Relaxed structures from a DFT study of a free-standing (011) film of 8 cation layers cut from monoclinic (P21/c) ZrO2; at +1.5% biaxial strain, bare

They can include metastable forms, forms that only their symmetry keeps from distorting, and reference structures, such as a clean host or a free molecule. Many lattices were held, and may come from another functional. Learned potentials proposed many of the starting structures, and made any amorphous part.

A bulk crystal (ZrO2), relaxed in r2SCAN+rVV10 with the lattice of the film's plane held:
{"group": "P-1", "cell": {"a": 5.207, "b": 5.214, "c": 5.34, "alpha": 91.41, "beta": 99.5, "gamma": 90.31}, "sites": [["O", "2i", 0.0664, 0.3282, 0.3476], ["O", "2i", 0.0668, 0.1716, 0.8488], ["O", "2i", 0.4514, 0.7438, 0.9769], ["O", "2i", 0.4518, 0.7566, 0.4768], ["Zr", "2i", 0.2731, 0.4563, 0.7096], ["Zr", "2i", 0.2774, 0.0401, 0.2093]]}

A film (32 O and 16 Zr atoms), relaxed in r2SCAN+rVV10:
48
Lattice="5.2067 0 0 0.8526 7.5057 0 0 0 27.4" pbc="T T F"
O 4.167 7.346 7.002
O 0.714 2.733 7.235
O 1.523 6.272 7.382
Zr 2.055 4.263 7.604
Zr 1.735 0.783 7.66
O 3.031 2.411 8.027
O 3.927 4.783 8.216
Zr 5.017 6.512 8.619
O 5.289 0.867 9.082
Zr 4.672 2.914 9.09
O 1.034 4.445 9.281
O 2.496 0.047 9.416
O 3.385 3.469 10.655
O 5.712 6.431 10.837
Zr 1.19 0.434 10.98
O 0.547 2.505 11.022
Zr 1.681 4.518 11.32
O 2.884 6.1 11.746
O 2.929 1.015 11.998
Zr 4.137 2.593 12.46
O 5.276 4.579 12.738
Zr 4.608 6.658 12.752
O 0.1 0.656 12.894
O 2.456 3.663 13.075
O 3.328 7.129 14.326
O 4.832 2.631 14.506
Zr 1.176 4.136 14.647
O 5.715 6.214 14.662
Zr 0.795 0.693 14.94
O 2.002 2.272 15.401
O 2.9 4.692 15.654
Zr 4.103 6.272 16.08
O 4.384 0.782 16.378
Zr 3.741 2.851 16.419
O 5.278 4.361 16.563
O 2.399 7.323 16.745
O 2.436 3.24 17.983
O 4.748 6.346 18.119
Zr 0.258 0.371 18.31
O 4.849 2.419 18.318
Zr 0.766 4.278 18.781
O 1.855 6.008 19.183
O 1.899 0.875 19.373
Zr 3.195 2.502 19.739
Zr 3.727 6.526 19.796
O 4.26 4.519 20.019
O 4.216 0.553 20.164
O 1.616 3.446 20.398
